Relaxed structures from a DFT study of the reaction O-SiMe2(NMe2)* + OH → O-SiMe2(OH)* + NMe2 (ligand's substitution by a radical; following O-H* + SiMe2(NMe2)2 → O-SiMe2(NMe2)* + HNMe2; the grafted Si is bonded to one O of the surface) on α-cristobalite SiO2(101) with 4.9 single silanols per nm²

They can include metastable forms and reference structures, such as a clean host or a free molecule. Learned potentials proposed many of the starting structures, and made any amorphous part.

A slab (C2H22O65Si33), relaxed in r2SCAN+rVV10 with the first 40 atoms held:
122
Lattice="12.8567 0 0 -2.0524 12.6918 0 0 0 25" pbc="T T F"
H 7.08 2.814 6
H 3.353 5.987 6
H -0.375 9.16 6
H 8.755 12.333 6
H 1.73 0.184 6.474
H 10.859 3.357 6.474
H 7.132 6.53 6.474
H 3.405 9.703 6.474
O 5.86 1.102 7.332
O 2.133 4.275 7.332
O 11.262 7.448 7.332
O 7.535 10.621 7.332
Si 6.589 2.542 7.355
Si 2.862 5.715 7.355
Si -0.866 8.888 7.355
Si 8.264 12.061 7.355
Si 2.254 0.295 7.843
O 9.267 0.518 7.774
Si 11.383 3.467 7.843
O 5.539 3.691 7.774
Si 7.656 6.64 7.843
O 1.812 6.864 7.774
Si 3.929 9.813 7.843
O 10.941 10.037 7.774
O 0 2.816 7.898
O 9.129 5.989 7.898
O 5.402 9.162 7.898
O 1.675 12.335 7.898
Si 5.232 0.017 8.345
O 2.383 1.84 8.29
Si 1.505 3.19 8.345
O 11.512 5.013 8.29
Si 10.634 6.363 8.345
O 7.785 8.186 8.29
Si 6.907 9.536 8.345
O 4.058 11.358 8.29
O 7.806 2.577 8.414
O 4.078 5.75 8.414
O 0.351 8.923 8.414
O 9.481 12.096 8.414
Si 9.109 1.722 8.846
O 10.408 2.679 8.861
Si 5.378 4.891 8.854
O 6.678 5.849 8.864
Si 1.648 8.065 8.851
O 2.954 9.017 8.866
Si 10.777 11.237 8.853
O -0.773 12.189 8.864
O 5.267 0.622 9.84
O 1.54 3.834 9.822
O 10.668 7.016 9.817
O 6.897 10.161 9.836
O 8.943 1.149 10.342
O 1.433 7.489 10.346
O 10.548 10.674 10.349
O 5.193 4.31 10.351
O 0.131 2.129 11.225
O 9.169 5.371 11.2
Si 4.612 0.383 11.293
Si 0.883 3.563 11.264
Si 9.984 6.768 11.251
O 5.458 8.546 11.327
Si 6.261 9.956 11.303
O 1.754 11.67 11.289
O 3.596 1.604 11.597
O -0.161 4.748 11.602
O 8.981 7.981 11.593
O 5.278 11.184 11.662
Si 9.435 1.403 11.862
Si 5.671 4.516 11.886
Si 1.909 7.67 11.882
Si 11.065 10.849 11.874
O -0.324 10.208 12.027
O 10.894 0.77 12.126
O 7.149 3.917 12.132
O 3.382 7.044 12.088
O 9.568 2.975 12.207
Si 8.692 4.323 12.346
O 5.777 6.088 12.252
O 2.04 9.224 12.299
O -1.654 12.408 12.282
O 5.758 0.414 12.435
Si 12.447 1.11 12.372
O 2.044 3.594 12.39
O 11.139 6.744 12.383
Si 4.912 7.442 12.381
O 7.447 9.964 12.402
Si 1.2 10.606 12.385
Si 3.362 2.722 12.745
Si -0.402 5.874 12.743
O 8.362 0.682 12.817
O 4.628 3.726 12.839
O 0.869 6.87 12.831
Si 8.754 9.086 12.757
O 10.033 10.07 12.849
Si 5.081 12.327 12.8
O -0.182 1.816 13.826
O 8.922 5.011 13.808
O 5.02 8.04 13.9
O 1.359 11.262 13.858
H 9.828 4.969 14.145
H 0.721 1.772 14.17
O 3.02 1.98 14.157
O -0.757 5.149 14.158
H 5.917 8.162 14.238
O 8.405 8.345 14.165
H 3.342 1.077 14.258
H -0.42 4.255 14.289
H 8.725 7.443 14.281
O 5.003 11.682 14.256
H 1.936 10.746 14.463
H 3.648 9.16 14.822
O 3.284 9.929 15.29
Si 4.416 11.081 15.657
H 4.705 0.072 15.997
H 6.421 9.665 15.99
C 5.843 10.369 16.594
C 3.504 12.4 16.576
H 6.206 0.561 16.782
H 6.53 11.164 16.893
H 5.511 9.852 17.496
H 3.122 12.027 17.528

A slab (C2H22O65Si33), relaxed in r2SCAN+rVV10 with the first 40 atoms held:
122
Lattice="12.8567 0 0 -2.0524 12.6918 0 0 0 25" pbc="T T F"
H 7.08 2.814 6
H 3.353 5.987 6
H -0.375 9.16 6
H 8.755 12.333 6
H 1.73 0.184 6.474
H 10.859 3.357 6.474
H 7.132 6.53 6.474
H 3.405 9.703 6.474
O 5.86 1.102 7.332
O 2.133 4.275 7.332
O 11.262 7.448 7.332
O 7.535 10.621 7.332
Si 6.589 2.542 7.355
Si 2.862 5.715 7.355
Si -0.866 8.888 7.355
Si 8.264 12.061 7.355
Si 2.254 0.295 7.843
O 9.267 0.518 7.774
Si 11.383 3.467 7.843
O 5.539 3.691 7.774
Si 7.656 6.64 7.843
O 1.812 6.864 7.774
Si 3.929 9.813 7.843
O 10.941 10.037 7.774
O 0 2.816 7.898
O 9.129 5.989 7.898
O 5.402 9.162 7.898
O 1.675 12.335 7.898
Si 5.232 0.017 8.345
O 2.383 1.84 8.29
Si 1.505 3.19 8.345
O 11.512 5.013 8.29
Si 10.634 6.363 8.345
O 7.785 8.186 8.29
Si 6.907 9.536 8.345
O 4.058 11.358 8.29
O 7.806 2.577 8.414
O 4.078 5.75 8.414
O 0.351 8.923 8.414
O 9.481 12.096 8.414
Si 9.109 1.723 8.847
Si 1.643 8.063 8.848
Si 10.781 11.239 8.849
O 10.408 2.679 8.862
Si 5.377 4.892 8.858
O 6.679 5.848 8.862
O 2.953 9.012 8.867
O -0.773 12.193 8.864
O 5.28 0.634 9.838
O 1.544 3.837 9.819
O 10.663 7.021 9.817
O 6.903 10.125 9.85
O 8.949 1.151 10.347
O 1.363 7.485 10.327
O 10.586 10.669 10.349
O 5.2 4.318 10.359
O 0.122 2.137 11.214
O 9.208 5.362 11.218
O 1.83 11.619 11.25
Si 4.637 0.359 11.29
Si 0.891 3.561 11.261
Si 10.016 6.762 11.264
Si 6.302 9.927 11.334
O 5.526 8.52 11.451
O 3.595 1.546 11.63
O -0.149 4.741 11.615
O 9.007 7.967 11.641
O 5.315 11.162 11.664
Si 1.938 7.62 11.832
Si 9.447 1.395 11.867
Si 5.679 4.512 11.898
O 3.402 6.958 11.867
Si -1.732 10.869 11.863
O -0.268 10.229 12.045
O 10.906 0.756 12.132
O 7.165 3.913 12.118
O 9.577 2.962 12.228
O 5.77 6.064 12.32
O 2.094 9.174 12.259
O -1.613 12.429 12.259
O 5.777 0.377 12.442
Si 12.461 1.114 12.364
O 2.058 3.568 12.38
Si 8.704 4.316 12.355
O 11.186 6.758 12.379
Si 4.857 7.401 12.428
O 7.522 10 12.403
Si 1.278 10.56 12.351
Si 3.371 2.698 12.749
O 8.379 0.662 12.826
O 4.653 3.675 12.833
Si -0.367 5.876 12.75
O 0.925 6.843 12.831
Si 8.827 9.116 12.76
O 10.102 10.098 12.848
Si 5.103 12.299 12.799
O -0.169 1.805 13.825
O 8.92 5.005 13.819
O 1.448 11.223 13.833
O 4.659 7.904 13.931
H 0.738 1.77 14.161
O 3.001 1.999 14.177
H 9.829 4.989 14.153
O -0.74 5.168 14.169
O 8.567 8.448 14.229
H -0.378 4.29 14.331
H 8.624 7.488 14.299
H 2.251 10.986 14.307
O 4.971 11.632 14.26
H 3.402 1.144 14.359
H 5.261 8.494 14.432
H 8.087 11.916 14.568
H 7.128 9.231 15.048
O 6.242 9.527 15.322
Si 5.942 11.141 15.509
C 7.544 12.068 15.504
H 9.439 0.451 15.616
H 8.182 11.732 16.325
H 4.039 10.706 16.993
C 4.931 11.336 17.042
H 4.608 12.37 17.179
H 5.496 11.035 17.926

A slab (C2H22O65Si33), relaxed in r2SCAN+rVV10 with the first 40 atoms held:
122
Lattice="12.8567 0 0 -2.0524 12.6918 0 0 0 25" pbc="T T F"
H 7.08 2.814 6
H 3.353 5.987 6
H -0.375 9.16 6
H 8.755 12.333 6
H 1.73 0.184 6.474
H 10.859 3.357 6.474
H 7.132 6.53 6.474
H 3.405 9.703 6.474
O 5.86 1.102 7.332
O 2.133 4.275 7.332
O 11.262 7.448 7.332
O 7.535 10.621 7.332
Si 6.589 2.542 7.355
Si 2.862 5.715 7.355
Si -0.866 8.888 7.355
Si 8.264 12.061 7.355
Si 2.254 0.295 7.843
O 9.267 0.518 7.774
Si 11.383 3.467 7.843
O 5.539 3.691 7.774
Si 7.656 6.64 7.843
O 1.812 6.864 7.774
Si 3.929 9.813 7.843
O 10.941 10.037 7.774
O 0 2.816 7.898
O 9.129 5.989 7.898
O 5.402 9.162 7.898
O 1.675 12.335 7.898
Si 5.232 0.017 8.345
O 2.383 1.84 8.29
Si 1.505 3.19 8.345
O 11.512 5.013 8.29
Si 10.634 6.363 8.345
O 7.785 8.186 8.29
Si 6.907 9.536 8.345
O 4.058 11.358 8.29
O 7.806 2.577 8.414
O 4.078 5.75 8.414
O 0.351 8.923 8.414
O 9.481 12.096 8.414
Si 10.775 11.238 8.845
Si 9.11 1.721 8.85
O 10.409 2.679 8.862
Si 5.378 4.891 8.855
O 6.679 5.849 8.862
Si 1.649 8.062 8.85
O 2.949 9.023 8.867
O -0.771 12.185 8.868
O 5.201 0.617 9.839
O 1.56 3.853 9.812
O 10.69 7.022 9.813
O 6.896 10.177 9.833
O 1.452 7.465 10.338
O 10.524 10.664 10.332
O 8.966 1.151 10.355
O 5.215 4.304 10.352
O 0.259 2.104 11.233
O 9.249 5.341 11.197
Si 0.945 3.57 11.269
Si 10.036 6.752 11.255
O 5.513 8.551 11.342
Si 6.311 9.957 11.323
Si 4.673 0.46 11.352
O 1.877 11.723 11.547
O -0.141 4.715 11.618
O 9.017 7.947 11.612
O 3.645 1.651 11.697
O 5.326 11.165 11.744
Si -1.75 10.816 11.829
Si 9.526 1.384 11.86
Si 5.737 4.532 11.872
Si 1.975 7.625 11.861
O -0.276 10.155 11.88
O 3.452 7.013 12.039
O 11.001 0.771 12.069
O 7.209 3.903 12.096
O 9.63 2.953 12.225
O 5.869 6.103 12.212
O 5.945 0.588 12.332
Si 8.75 4.3 12.339
O 2.083 9.185 12.271
O -1.57 12.362 12.258
Si 12.553 1.08 12.36
O 2.108 3.662 12.385
O 11.203 6.747 12.376
Si 4.972 7.436 12.39
O 7.532 9.968 12.385
Si 1.209 10.53 12.387
Si -0.352 5.861 12.743
Si 3.416 2.808 12.818
O 0.938 6.835 12.825
Si 8.817 9.069 12.763
O 10.122 10.031 12.844
Si 5.152 12.377 12.804
O 8.523 0.617 12.857
O 4.708 3.781 12.867
O -0.084 1.749 13.829
O 8.957 4.996 13.802
O 5.033 7.992 13.908
O 1.154 11.013 13.958
H 0.826 1.749 14.161
H 9.858 4.95 14.153
O -0.718 5.172 14.175
O 8.497 8.357 14.188
O 3.04 2.183 14.259
H 8.719 7.422 14.269
H 5.891 8.243 14.265
O 4.847 11.839 14.29
H -0.315 4.319 14.367
H 0.744 10.393 14.567
H 3.669 1.561 14.689
H 2.076 12.191 14.848
H 6.854 2.206 14.961
O 4.632 0.229 15.257
Si 4.172 12.609 15.59
C 7.003 1.576 15.842
H 8.077 1.493 16.016
H 6.557 2.091 16.696
H 3.856 10.491 16.79
C 4.342 11.443 17.015
H 5.393 11.233 17.22
H 3.892 11.849 17.922
